Relaxed point defects in Cu2CdSnTe2S2 (C2)

Each is one defect in a periodic cell, named by the atoms that it adds and removes. Nearby atoms may have rearranged, and its site needn't be the most stable one. Unless it was free, the lattice is the bulk crystal's, which may come from another functional.

One S vacancy (Cd6Cu12S11Sn6Te12, charge -2), relaxed in r2SCAN+rVV10:
47
Lattice="3.8323 -8.7997 5.3075 3.8323 8.7997 5.3075 -5.2314 0 10.5492" pbc="T T T"
Cu 1.299 -2.925 3.672
Cu 1.696 3.478 4.249
Te -0.545 -1.312 4.521
Cd 3.863 5.808 5.441
Cd 3.735 -6.408 5.725
Te 1.659 -4.365 5.813
Te 1.653 1.508 5.78
Cu -0.233 -0.011 6.751
S -1.868 1.474 7.332
S 4.56 -1.454 7.391
S 4.644 4.379 7.372
Sn 2.734 -8.248 7.711
Sn 2.484 -2.726 7.856
Sn 2.425 3.248 7.92
S 0.442 -1.419 8.411
S 0.244 4.482 8.538
Cu -1.186 -2.913 8.964
Cu -1.34 2.943 8.98
Cu 5.18 -0.018 9.058
Te -3.05 -1.377 9.923
Te 3.273 -4.302 9.999
Te 3.32 1.541 9.972
Cd 1.154 -6.084 10.55
Cd 1.219 -0.189 10.533
Cd 1.212 5.767 10.531
Te -0.916 -4.3 11.159
Te 5.499 -1.381 11.237
Te -0.89 1.582 11.155
Cu -2.163 -0.337 12.043
Cu 3.639 -2.891 12.178
Cu 3.647 2.942 12.158
S 1.989 -1.403 12.594
S 1.986 4.453 12.625
Sn -0.182 -8.541 13.171
Sn -0.049 3.194 13.257
Sn -0.013 -2.784 13.389
S 4.315 1.468 13.752
S -2.016 4.635 13.765
S -2.178 -1.508 13.873
Cu 2.657 0.004 14.22
Te 0.805 1.526 15.291
Te 0.526 -4.667 15.488
Cd -1.366 -0.124 15.863
Te 2.807 -1.427 16.366
Cu 0.964 -2.934 17.346
Cu 1.113 2.932 17.499
S 1.589 1.487 19.173

One Te vacancy (Cd6Cu12S12Sn6Te11, charge -2), loosely relaxed in r2SCAN+rVV10:
47
Lattice="3.8323 -8.7997 5.3075 3.8323 8.7997 5.3075 -5.2314 0 10.5492" pbc="T T T"
S 0.89 1.603 2.091
Cu 1.838 2.873 3.582
Cu 1.336 -2.85 3.706
Te -0.512 -1.211 4.49
Cd 3.762 -5.988 5.383
Cd 3.596 -0.129 5.369
Cd 3.779 5.776 5.396
Te 1.506 1.757 5.823
Te 1.723 -4.198 5.891
Cu -0.105 -0.068 6.823
S 4.384 -1.52 7.302
S -1.82 1.443 7.379
S 4.662 4.428 7.383
Sn 2.575 3.203 7.949
Sn 2.668 -3.163 8.415
S 0.579 -1.532 8.424
S 0.493 4.414 8.653
Cu 5.178 -0.089 8.935
Cu -1.182 -2.856 8.99
Cu -1.23 2.945 8.991
Te -3.077 -1.377 10.042
Te 3.444 1.536 10.007
Cd 1.301 -0.212 10.427
Cd 1.12 -6.242 10.617
Cd 1.338 5.852 10.643
Te 5.046 -2.043 10.724
Te -0.807 1.518 11.113
Te -0.825 -4.288 11.155
Cu -2.708 0.119 12.147
Cu 3.718 3.06 12.141
Cu 3.683 -2.698 12.706
S 1.912 -1.363 12.694
Sn 6.255 0.223 12.708
S 1.996 4.468 12.689
Sn -0.032 3.168 13.194
Sn -0.116 -8.578 13.257
Sn -0.112 -2.656 13.304
S -2.19 -1.4 13.745
S -2.012 4.548 13.716
S 4.242 1.583 13.789
Cu 2.601 0.101 14.316
Te 0.769 -4.329 15.285
Te 0.632 1.529 15.321
Te 2.882 -1.363 16.46
Cu 0.949 -2.851 17.437
Cu 1.137 2.949 17.463
S 1.647 1.442 19.12

One Te vacancy (Cd6Cu12S12Sn6Te11, charge -1, atomic moments summing to 0.7 μB), loosely relaxed in r2SCAN+rVV10:
47
Lattice="3.8323 -8.7997 5.3075 3.8323 8.7997 5.3075 -5.2314 0 10.5492" pbc="T T T"
S 0.833 1.515 1.972
Cu 1.744 2.736 3.549
Cu 1.406 -2.875 3.726
Te -0.47 -1.346 4.642
Cd 3.744 -5.956 5.303
Cd 3.829 5.721 5.337
Cd 3.628 -0.166 5.403
Te 1.505 1.682 5.824
Te 1.744 -4.184 5.979
Cu -0.139 -0.083 6.891
S 4.427 -1.513 7.369
S -1.826 1.446 7.374
S 4.659 4.442 7.392
Sn 2.459 -8.584 7.755
Sn 2.566 3.206 7.904
Sn 2.706 -3.116 8.462
S 0.616 -1.531 8.462
S 0.476 4.43 8.531
Cu -1.152 -2.862 8.923
Cu 5.185 -0.003 8.892
Cu -1.227 2.964 8.973
Te -3.046 -1.405 9.986
Te 3.432 1.587 9.984
Cd 1.27 -0.143 10.439
Cd 1.091 -6.217 10.639
Cd 1.247 5.773 10.607
Te 5.334 -1.607 10.972
Te -0.852 -4.286 11.116
Te -0.871 1.55 11.105
Cu -2.712 0.064 12.119
Cu 3.696 3.077 12.13
Cu 3.702 -2.676 12.568
S 1.916 -1.368 12.638
S 1.957 4.452 12.672
Sn -0.11 -8.596 13.233
Sn -0.081 3.17 13.225
Sn -0.1 -2.671 13.258
S -2.143 4.473 13.744
S -2.157 -1.406 13.754
S 4.199 1.599 13.787
Cu 2.584 0.077 14.281
Te 0.772 -4.316 15.281
Te 0.636 1.499 15.306
Te 2.867 -1.37 16.444
Cu 1.099 2.943 17.409
Cu 0.962 -2.868 17.459
S 1.675 1.474 19.071

One Cu vacancy (Cd6Cu11S12Sn6Te12, charge -1), relaxed in r2SCAN+rVV10:
47
Lattice="3.8323 -8.7997 5.3075 3.8323 8.7997 5.3075 -5.2314 0 10.5492" pbc="T T T"
S 0.711 1.526 2.074
Cu 1.457 -2.913 3.679
Cu 1.369 2.983 3.677
Te -0.441 -1.383 4.665
Cd 3.822 -6.003 5.316
Te 1.653 -4.307 5.871
Te 1.681 1.537 5.85
Cu -0.177 0.01 6.859
S -1.857 1.496 7.343
S 4.582 -1.437 7.376
S 4.59 4.431 7.376
Sn 2.544 -8.527 7.931
Sn 2.521 -2.696 7.94
Sn 2.541 3.149 7.917
S 0.46 -1.443 8.502
S 0.473 4.384 8.508
Cu -1.296 -2.867 8.976
Cu 5.235 0.02 9.013
Cu -1.154 2.856 9.066
Te 3.373 -4.299 10.016
Te -3.02 -1.277 10.045
Te 3.364 1.535 10.01
Cd 1.219 -6.006 10.573
Cd 1.141 -0.095 10.599
Cd 1.232 5.729 10.57
Te -0.941 -4.326 11.139
Te 5.518 -1.392 11.199
Te -1.096 1.44 11.232
Cu 3.656 -2.925 12.203
Cu 3.651 2.947 12.189
S 1.953 -1.457 12.646
S 1.962 4.431 12.662
Sn -0.106 3.133 13.148
Sn -0.062 -8.601 13.218
Sn -0.086 -2.742 13.249
S -2.093 -1.475 13.737
S 4.286 1.48 13.814
S -2.124 4.433 13.803
Cu 2.581 0.016 14.267
Te 0.799 -4.36 15.293
Te 0.748 1.562 15.268
Cd -1.393 -0.182 15.794
Cd -1.316 5.788 15.836
Te 2.882 -1.393 16.44
Cu 1.037 -2.926 17.468
Cu 1.038 2.949 17.454
S 1.704 1.479 19.071

One Cd vacancy (Cd5Cu12S12Sn6Te12, charge -2), relaxed in r2SCAN+rVV10:
47
Lattice="3.8323 -8.7997 5.3075 3.8323 8.7997 5.3075 -5.2314 0 10.5492" pbc="T T T"
S 0.761 1.573 1.986
Cu 1.389 2.934 3.669
Cu 1.455 -2.993 3.79
Te -0.415 -1.411 4.686
Te 1.931 -4.495 5.837
Te 1.666 1.566 5.88
Cu -0.198 0.023 6.859
S 4.561 -1.463 7.383
S -1.904 1.485 7.353
S 4.58 4.43 7.391
Sn 2.483 -2.763 7.846
Sn 2.648 -8.498 7.919
Sn 2.512 3.178 7.973
S 0.478 -1.433 8.495
S 0.42 4.42 8.522
Cu -1.222 -2.9 8.973
Cu 5.281 0.026 8.957
Cu -1.338 3.018 8.985
Te 3.379 -4.287 9.989
Te -3.073 -1.352 9.957
Te 3.398 1.54 10.015
Cd 1.219 -5.989 10.583
Cd 1.218 -0.132 10.579
Cd 1.218 5.754 10.582
Te -0.967 1.535 11.141
Te -0.945 -4.288 11.167
Te 5.508 -1.358 11.201
Cu 3.653 -2.905 12.187
Cu -2.853 0.024 12.206
Cu 3.779 3.018 12.169
S 2.02 4.422 12.639
S 1.96 -1.429 12.665
Sn -0.209 -8.495 13.233
Sn -0.073 3.183 13.189
Sn -0.045 -2.763 13.308
S -2.122 -1.463 13.778
S 4.347 1.487 13.807
S -2.145 4.428 13.772
Cu 2.634 0.035 14.296
Te 0.51 -4.499 15.316
Te 0.768 1.571 15.277
Cd -1.396 -0.142 15.856
Cd -1.397 5.744 15.857
Te 2.849 -1.413 16.466
Cu 0.978 -3.001 17.369
Cu 1.045 2.932 17.496
S 1.672 1.571 19.178

One Sn vacancy (Cd6Cu12S12Sn5Te12, charge -4), relaxed in r2SCAN+rVV10:
47
Lattice="3.8323 -8.7997 5.3075 3.8323 8.7997 5.3075 -5.2314 0 10.5492" pbc="T T T"
S 0.761 1.385 2.194
Cu 1.434 2.937 3.646
Cu 1.233 -2.802 3.754
Te -0.564 -1.113 4.432
Cd 3.748 -0.16 5.321
Cd 3.647 5.878 5.362
Cd 3.776 -6.217 5.563
Te 1.654 -4.341 5.848
Te 1.596 1.546 5.896
Cu -0.268 -0.087 6.762
S -1.872 1.511 7.335
S 4.568 -1.44 7.407
S 4.604 4.477 7.375
Sn 2.523 -2.762 7.943
Sn 2.528 3.194 7.938
S 0.482 -1.44 8.487
S 0.456 4.469 8.524
Cu -1.213 -2.921 8.983
Cu -1.226 2.977 8.985
Cu 5.314 -0.087 9.132
Te 3.391 -4.345 10.038
Te -3.055 -1.401 9.979
Te 3.452 1.55 9.986
Cd 1.266 -6.217 10.324
Cd 1.41 5.877 10.536
Cd 1.306 -0.159 10.575
Te -0.86 -4.373 11.137
Te -0.875 1.518 11.138
Te 5.614 -1.12 11.457
Cu 3.824 -2.824 12.135
Cu -2.791 0.025 12.174
Cu 3.619 2.933 12.236
S 1.941 4.451 12.636
S 1.996 -1.486 12.662
Sn -0.09 -8.558 13.217
Sn -0.09 -2.723 13.219
Sn -0.09 3.177 13.221
S 4.285 1.382 13.69
S -2.171 -1.474 13.772
S -2.119 4.452 13.808
Cu 2.613 0.013 14.257
Te 0.674 -4.371 15.302
Te 0.697 1.515 15.298
Te 2.874 -1.405 16.455
Cu 1.03 -2.926 17.458
Cu 1.039 2.967 17.454
S 1.69 1.504 19.104

One Sn vacancy (Cd6Cu12S12Sn5Te12, charge -3, atomic moments summing to 0.8 μB), loosely relaxed in r2SCAN+rVV10:
47
Lattice="3.8323 -8.7997 5.3075 3.8323 8.7997 5.3075 -5.2314 0 10.5492" pbc="T T T"
S 0.755 1.387 2.204
Cu 1.436 2.94 3.648
Cu 1.241 -2.82 3.741
Te -0.554 -1.134 4.399
Cd 3.767 -0.163 5.328
Cd 3.654 5.886 5.372
Cd 3.779 -6.206 5.55
Te 1.639 -4.327 5.855
Te 1.616 1.544 5.896
Cu -0.261 -0.084 6.747
S -1.881 1.498 7.327
S 4.581 -1.445 7.424
S 4.597 4.462 7.37
Sn 2.525 -2.754 7.942
Sn 2.527 3.17 7.939
S 0.471 -1.444 8.466
S 0.46 4.456 8.529
Cu -1.22 -2.92 8.99
Cu -1.225 2.966 8.979
Cu 5.308 -0.086 9.146
Te 3.402 -4.331 10.034
Te -3.063 -1.39 9.988
Te 3.431 1.541 9.991
Cd 1.261 -6.205 10.338
Cd 1.398 5.894 10.521
Cd 1.285 -0.166 10.569
Te -0.865 -4.383 11.138
Te -0.885 1.531 11.149
Te 5.61 -1.144 11.487
Cu 3.816 -2.837 12.151
Cu -2.777 0.052 12.197
Cu 3.611 2.938 12.24
S 1.944 4.469 12.624
S 1.991 -1.484 12.661
Sn -0.09 -8.575 13.217
Sn -0.088 -2.74 13.215
Sn -0.09 3.187 13.218
S 4.299 1.385 13.682
S -2.16 -1.478 13.777
S -2.126 4.464 13.812
Cu 2.601 0.049 14.239
Te 0.679 -4.384 15.302
Te 0.704 1.532 15.287
Te 2.882 -1.389 16.448
Cu 1.04 -2.924 17.446
Cu 1.039 2.959 17.461
S 1.697 1.491 19.111

One interstitial S atom (Cd6Cu12S13Sn6Te12, charge -2), loosely relaxed in r2SCAN+rVV10:
49
Lattice="3.8323 -8.7997 5.3075 3.8323 8.7997 5.3075 -5.2314 0 10.5492" pbc="T T T"
S 1.167 1.257 1.734
Cu 1.456 2.674 3.458
Cu 1.299 -2.886 3.702
Te -0.49 -1.219 4.55
Cd 3.605 -0.16 5.256
Cd 3.68 5.83 5.268
Cd 3.852 -6.068 5.357
Te 1.626 -4.343 5.792
Te 1.523 1.593 5.86
Cu -0.182 -0.105 6.867
S 4.536 -1.42 7.258
S 4.54 4.51 7.323
S -1.841 1.449 7.372
Sn 2.515 -8.05 7.874
Sn 2.51 3.197 7.88
Sn 2.656 -2.918 7.997
S 0.563 -1.576 8.449
S 0.497 4.463 8.64
S 2.949 -5.772 8.881
Cu -1.126 -3.042 8.872
Cu 5.247 -0.018 8.89
Cu -1.211 2.957 8.976
Te -3.036 -1.572 9.812
Te 3.429 1.549 9.894
Te 3.902 -3.601 10.384
Cd 1.118 -6.239 10.542
Cd 1.377 -0.258 10.46
Cd 1.293 5.907 10.626
Te -0.743 1.469 11.042
Te -0.897 -4.383 11.11
Te 5.458 -1.176 11.283
Cu -2.475 -0.248 11.898
Cu 3.62 2.876 12.129
S 1.936 4.38 12.566
Cu 3.68 -2.581 12.723
S 1.81 -1.368 12.734
Sn -0.096 -8.572 13.228
Sn -0.117 -2.804 13.217
Sn -0.144 3.147 13.155
S -2.15 -1.531 13.714
S 3.843 1.422 13.843
S -2.222 4.373 13.769
Cu 2.234 0.018 14.416
Te 0.776 -4.345 15.294
Te 0.475 1.615 15.356
Te 2.827 -1.38 16.49
Cu 1.002 -2.924 17.491
Cu 0.998 3.012 17.469
S 1.682 1.506 19.054

One interstitial S atom (Cd6Cu12S13Sn6Te12, charge -1, atomic moments summing to 0.7 μB), loosely relaxed in r2SCAN+rVV10:
49
Lattice="3.8323 -8.7997 5.3075 3.8323 8.7997 5.3075 -5.2314 0 10.5492" pbc="T T T"
S 1.058 1.293 1.809
Cu 1.389 2.793 3.503
Cu 1.34 -2.897 3.704
Te -0.469 -1.254 4.588
Cd 3.661 -0.122 5.241
Cd 3.825 -6.049 5.339
Cd 3.745 5.775 5.264
Te 1.636 -4.332 5.816
Te 1.565 1.601 5.871
Cu -0.174 -0.068 6.871
S 4.562 -1.394 7.247
S 4.547 4.482 7.347
S -1.848 1.448 7.376
Sn 2.518 3.179 7.905
Sn 2.504 -8.134 7.978
Sn 2.643 -2.825 7.958
S 0.554 -1.539 8.463
S 0.495 4.443 8.621
S 2.839 -5.78 8.94
Cu -1.126 -3.01 8.875
Cu 5.258 -0.02 8.91
Cu -1.217 2.957 8.972
Te -3.028 -1.546 9.835
Te 3.436 1.537 9.925
Te 3.969 -3.685 10.275
Cd 1.317 -0.202 10.489
Cd 1.024 -6.243 10.596
Cd 1.276 5.881 10.606
Te -0.934 -4.359 11.108
Te -0.819 1.485 11.063
Te 5.528 -1.216 11.264
Cu -2.572 -0.187 11.937
Cu 3.618 2.895 12.133
Cu 3.69 -2.661 12.598
S 1.953 4.395 12.571
S 1.827 -1.426 12.681
Sn -0.105 3.144 13.139
Sn -0.101 -8.581 13.228
Sn -0.133 -2.798 13.213
S -2.149 -1.503 13.722
S -2.179 4.37 13.736
S 3.883 1.398 13.8
Cu 2.302 -0.038 14.363
Te 0.762 -4.353 15.296
Te 0.567 1.595 15.316
Te 2.836 -1.39 16.481
Cu 1.003 -2.921 17.472
Cu 0.994 2.994 17.46
S 1.683 1.506 19.05

One interstitial S atom (Cd6Cu12S13Sn6Te12, charge -3, atomic moments summing to 0.7 μB), loosely relaxed in r2SCAN+rVV10:
49
Lattice="3.8323 -8.7997 5.3075 3.8323 8.7997 5.3075 -5.2314 0 10.5492" pbc="T T T"
S 1.197 1.323 1.741
Cu 1.508 2.653 3.526
Cu 1.292 -2.855 3.684
Te -0.496 -1.147 4.465
Cd 3.645 -0.276 5.338
Cd 3.634 5.825 5.277
Cd 3.829 -6.037 5.354
Te 1.64 -4.328 5.756
Te 1.556 1.488 5.861
Cu -0.308 -0.045 6.807
S 4.583 -1.496 7.314
S 4.543 4.515 7.308
S -1.898 1.523 7.357
Sn 2.484 -7.93 7.804
Sn 2.496 3.194 7.84
Sn 2.586 -2.961 8.134
S 0.402 -1.493 8.388
S 0.521 4.439 8.743
Cu -1.216 -2.993 8.865
Cu 5.252 -0.034 8.906
S 2.985 -5.724 8.965
Cu -1.2 2.943 9.013
Te -3.101 -1.526 9.838
Te 3.41 1.53 9.857
Cd 1.387 -0.322 10.388
Cd 1.069 -6.193 10.517
Te 4.22 -3.752 10.49
Cd 1.362 5.948 10.648
Te -0.704 1.431 11.037
Te -0.93 -4.345 11.09
Te 5.422 -1.178 11.31
Cu -2.463 -0.208 11.93
Cu 3.64 2.898 12.064
S 1.959 4.382 12.568
Cu 3.593 -2.736 12.718
S 1.828 -1.396 12.704
Sn -0.101 3.115 13.129
Sn -0.119 -8.549 13.211
Sn -0.116 -2.806 13.21
S -2.139 -1.523 13.718
S -2.16 4.343 13.749
S 3.806 1.48 13.831
Cu 2.227 0.021 14.384
Te 0.784 -4.353 15.296
Te 0.453 1.587 15.359
Te 2.863 -1.371 16.471
Cu 1.06 -2.946 17.486
Cu 0.998 3.013 17.455
S 1.666 1.516 19.051

One interstitial Te atom (Cd6Cu12S12Sn6Te13, charge -2), relaxed in r2SCAN+rVV10:
49
Lattice="3.8323 -8.7997 5.3075 3.8323 8.7997 5.3075 -5.2314 0 10.5492" pbc="T T T"
S 0.397 1.428 2.217
Cu 1.094 3.127 3.62
S 2.263 5.034 3.585
Cu 1.312 -2.888 3.697
Te -0.593 -1.445 4.692
Te 1.711 -4.396 5.767
Te 1.553 1.663 5.77
Cu -0.203 0.071 6.775
S 4.438 -1.285 7.184
S -1.901 1.555 7.205
S 4.577 4.415 7.382
Sn 2.555 -2.739 7.789
Sn 2.517 3.161 7.88
S 0.547 -1.415 8.333
S 0.524 4.563 8.311
Cu -1.093 2.972 8.756
Cu 5.287 -0.006 8.852
Cu -1.091 -2.858 8.985
Te 3.493 1.477 9.878
Te 2.936 -4.324 9.998
Te -2.802 -1.111 10.078
Cd 0.848 -6.078 10.512
Cd 1.361 -0.511 10.539
Cd 1.207 5.482 10.629
Te 0.157 1.926 10.718
Te 5.568 -1.493 10.981
Te -1.095 -4.24 11.222
Cu 3.634 -2.858 11.991
Cu 3.72 2.846 12.078
Cu -3.073 -0.013 12.379
Te -1.83 2.363 12.595
S 1.933 -1.558 12.728
S 2.204 4.42 12.691
Sn -0.017 -8.589 13.202
Sn 6.063 0.048 13.209
Sn -0.066 -2.907 13.446
S -2.165 -1.52 13.796
S 4.108 1.398 13.759
Sn 0.119 3.899 14.038
Cu 2.558 -0.149 14.351
Te 0.823 1.469 15.321
Te 0.933 -4.551 15.561
Cd -1.517 0.054 15.674
Cd -1.103 5.801 15.797
Cd -1.375 -6.12 15.883
Te 2.94 -1.517 16.515
Cu 0.927 -2.77 17.466
Cu 0.988 2.872 17.485
S 1.761 1.45 19.076

One interstitial Te atom (Cd6Cu12S12Sn6Te13, charge -1, atomic moments summing to 0.7 μB), loosely relaxed in r2SCAN+rVV10:
49
Lattice="3.8323 -8.7997 5.3075 3.8323 8.7997 5.3075 -5.2314 0 10.5492" pbc="T T T"
S 0.461 1.431 2.23
Cu 1.308 -2.963 3.74
Cu 1.231 3.061 3.695
Te -0.577 -1.478 4.711
Cd 3.838 -6.116 5.354
Te 1.646 -4.449 5.807
Te 1.583 1.591 5.821
Cu -0.221 0.021 6.787
S 4.493 -1.398 7.241
S -1.896 1.533 7.189
S 4.585 4.432 7.357
Sn 2.52 -2.755 7.779
Sn 2.514 3.192 7.871
S 0.522 4.619 8.264
S 0.508 -1.466 8.351
Cu -1.114 3.041 8.659
Cu 5.307 -0.002 8.802
Cu -1.166 -2.901 8.915
Te 3.527 1.506 9.834
Te 3.142 -4.274 9.976
Te -2.878 -1.188 10.022
Cd 0.993 -5.96 10.526
Cd 1.412 -0.541 10.513
Te 0.239 1.911 10.525
Cd 1.136 5.531 10.595
Te 5.481 -1.24 11.111
Te -1.046 -4.221 11.186
Cu 3.624 -2.753 11.997
Cu 3.608 2.855 12.097
Cu -3.093 -0.153 12.369
Te -1.761 2.096 12.356
S 2.044 4.404 12.663
S 1.901 -1.496 12.755
Sn -0.041 -8.558 13.181
Sn -0.078 -2.889 13.426
Sn 6.095 0.173 13.362
S 4.101 1.485 13.816
S -2.186 -1.576 13.862
Sn -0.133 3.809 13.93
S -2.616 4.845 14.144
Cu 2.535 -0.056 14.359
Te 0.771 1.522 15.359
Te 0.904 -4.557 15.503
Cd -1.475 -0.029 15.746
Cd -1.276 6.023 16.025
Te 2.881 -1.465 16.5
Cu 0.979 -2.866 17.532
Cu 1.046 2.937 17.483
S 1.757 1.485 19.073

One interstitial Cu atom (Cd6Cu13S12Sn6Te12, charge +1), loosely relaxed in r2SCAN+rVV10:
49
Lattice="3.8323 -8.7997 5.3075 3.8323 8.7997 5.3075 -5.2314 0 10.5492" pbc="T T T"
S 0.707 1.474 2.053
Cu 1.401 -2.869 3.613
Cu 1.453 2.932 3.746
Te -0.431 -1.416 4.725
Te 1.682 -4.29 5.914
Te 1.651 1.537 5.89
Cu -0.199 0.016 6.89
S -1.878 1.493 7.335
S 4.602 -1.431 7.365
S 4.595 4.409 7.381
Cu 3.247 -5.438 7.682
Sn 2.5 -8.664 7.948
Sn 2.535 3.157 7.941
Sn 2.505 -2.584 7.966
S 0.414 -1.408 8.533
S 0.473 4.401 8.524
Cu -1.246 -2.903 8.987
Cu 5.203 0.009 9
Cu -1.232 2.944 8.952
Te 3.37 -4.26 10.038
Te -3.078 -1.368 9.989
Te 3.4 1.554 10.019
Cd 1.195 -5.991 10.591
Cd 1.207 -0.089 10.583
Cd 1.227 5.707 10.6
Te -0.967 -4.314 11.146
Te -0.95 1.584 11.142
Te 5.499 -1.405 11.166
Cu -2.715 0.035 12.149
Cu 3.673 2.931 12.215
Cu 3.701 -2.828 12.348
S 1.954 -1.423 12.634
S 1.986 4.417 12.673
Sn -0.081 -8.605 13.183
Sn -0.092 -2.695 13.194
Sn -0.074 3.158 13.214
S -2.133 -1.421 13.784
S 4.315 1.455 13.83
S -2.126 4.424 13.785
Cu 2.608 0.006 14.27
Te 0.793 -4.292 15.273
Te 0.779 1.536 15.271
Cd -1.338 -6.018 15.643
Cd -1.393 -0.104 15.853
Cd -1.382 5.718 15.864
Te 2.884 -1.41 16.436
Cu 1.037 2.939 17.431
Cu 1.041 -2.921 17.475
S 1.666 1.441 19.021

One interstitial Cd atom (Cd7Cu12S12Sn6Te12, charge +2), relaxed in r2SCAN+rVV10:
49
Lattice="3.8323 -8.7997 5.3075 3.8323 8.7997 5.3075 -5.2314 0 10.5492" pbc="T T T"
S 0.715 1.513 2.052
Cu 1.414 -2.886 3.712
Cu 1.342 2.957 3.684
Te -0.401 -1.303 4.668
Cd 3.819 -5.944 5.308
Cd 3.815 -0.141 5.313
Cd 3.823 5.789 5.31
Te 1.626 1.527 5.812
Te 1.613 -4.312 5.863
Cu -0.216 0.054 6.876
S 4.526 -1.463 7.371
S -1.857 1.54 7.378
S 4.669 4.492 7.36
Sn 2.653 3.175 7.731
Sn 2.476 -8.515 7.913
Sn 2.49 -2.742 7.946
S 0.452 -1.429 8.457
S 0.578 4.483 8.466
Cu -1.187 -2.886 9.013
Cu 5.446 -0.156 8.958
Cu -1.157 3.003 9
Te 3.463 1.446 9.869
Te 3.346 -4.326 10.023
Te -3.065 -1.384 9.954
Cd 1.198 -6.019 10.577
Cd 1.2 -0.28 10.583
Cd 1.199 2.973 10.572
Cd 1.208 6.036 10.605
Te -0.951 -4.329 11.141
Te 5.471 -1.392 11.211
Te -1.067 1.455 11.273
Cu 3.577 -2.887 12.149
Cu 3.552 2.973 12.109
Cu -3.038 -0.155 12.208
S 1.952 -1.42 12.71
S 1.839 4.47 12.702
Sn -0.076 -8.515 13.244
Sn -0.081 -2.739 13.217
Sn -0.248 3.168 13.417
S -2.115 -1.46 13.795
S 4.258 1.541 13.773
S -2.258 4.484 13.813
Cu 2.623 0.058 14.294
Te 0.795 -4.31 15.302
Te 0.772 1.524 15.346
Te 2.806 -1.308 16.497
Cu 0.998 -2.896 17.462
Cu 1.051 2.948 17.474
S 1.687 1.512 19.112

One interstitial Cd atom (Cd7Cu12S12Sn6Te12, charge +1, atomic moments summing to 0.7 μB), loosely relaxed in r2SCAN+rVV10:
49
Lattice="3.8323 -8.7997 5.3075 3.8323 8.7997 5.3075 -5.2314 0 10.5492" pbc="T T T"
S 0.711 1.48 2.042
Cu 1.435 -2.862 3.675
Cu 1.204 2.92 3.71
Te -0.379 -1.289 4.655
Cd 3.769 5.709 5.281
Te 1.719 -4.303 5.812
Te 1.601 1.537 5.832
Cu -0.241 0.066 6.875
S 4.494 -1.419 7.349
S -1.885 1.537 7.399
S 4.658 4.482 7.366
Sn 2.631 3.179 7.771
Sn 2.475 -8.543 7.9
Sn 2.495 -2.737 7.934
S 0.487 -1.397 8.448
S 0.564 4.461 8.504
Cu -1.139 -2.845 9.017
Cu 5.433 -0.152 8.961
Cu -1.114 2.935 9.102
Te 3.464 1.445 9.861
Te 3.239 -4.32 10.047
Te -3.107 -1.446 9.95
Cd 1.133 -6.058 10.593
Cd 1.196 -0.274 10.594
Cd 1.257 6.014 10.636
Cd 1.215 2.959 10.71
Te -0.977 -4.317 11.142
Te 5.457 -1.411 11.203
Te -1.04 1.393 11.268
Cu 3.7 2.955 12.072
Cu 3.584 -2.913 12.186
Cu -3.03 -0.176 12.183
S 2.127 4.541 12.624
S 1.959 -1.43 12.709
Sn -0.084 -8.561 13.241
Sn -0.067 -2.754 13.215
Sn -0.269 3.4 13.386
S -2.085 -1.449 13.788
S 4.266 1.515 13.761
S -2.503 4.511 13.849
Cu 2.588 0.079 14.294
Te 0.832 -4.304 15.306
Te 0.743 1.576 15.295
Cd -1.342 -5.97 15.832
Cd -1.408 -0.081 15.831
Te 2.814 -1.332 16.474
Cu 0.959 -2.86 17.469
Cu 1.038 2.935 17.464
S 1.695 1.498 19.103

One interstitial Sn atom (Cd6Cu12S12Sn7Te12, charge +2), loosely relaxed in r2SCAN+rVV10:
49
Lattice="3.8323 -8.7997 5.3075 3.8323 8.7997 5.3075 -5.2314 0 10.5492" pbc="T T T"
S 0.738 1.478 2.053
Cu 1.449 -2.984 3.734
Cu 1.435 2.943 3.757
Te -0.438 -1.476 4.658
Cd 3.972 5.862 5.603
Te 1.694 -4.356 5.909
Te 1.666 1.508 5.87
Cu -0.174 -0.067 6.779
Sn 4.911 -4.175 6.989
S -1.845 1.392 7.22
S 4.395 -1.352 7.408
S 4.671 4.325 7.448
Sn 2.583 3.104 7.925
Sn 2.514 -8.587 7.98
Sn 2.301 -2.671 8.071
S 0.525 4.35 8.47
S 0.342 -1.355 8.558
Cu -1.005 2.715 8.83
Cu -1.269 -2.917 8.928
Cu 5.285 -0.072 9.039
Te -3.022 -1.33 9.965
Te 3.43 1.505 9.997
Te 3.354 -4.314 10.069
Cd 1.196 5.688 10.541
Cd 1.169 -6.016 10.565
Cd 1.217 -0.064 10.63
Te -0.992 -4.333 11.051
Te 5.516 -1.407 11.229
Te -0.976 1.592 11.172
Cu 3.665 -2.941 12.229
Cu -2.787 0.025 12.167
Cu 3.673 2.886 12.174
S 1.972 -1.469 12.624
S 2.03 4.423 12.598
Sn -0.055 -8.647 13.11
Sn -0.121 -2.7 13.089
Sn -0.008 3.202 13.186
S -2.159 -1.477 13.751
S 4.287 1.446 13.824
S -1.99 4.511 14.018
Cu 2.599 -0.028 14.241
Te 0.839 -4.563 14.894
Te 0.788 1.521 15.206
Cd -1.458 -6.249 15.637
Cd -1.394 -0.101 15.746
Te 2.804 -1.502 16.422
Cu 1.066 2.894 17.344
Cu 1.27 -2.222 18.37
S 1.66 1.367 18.904
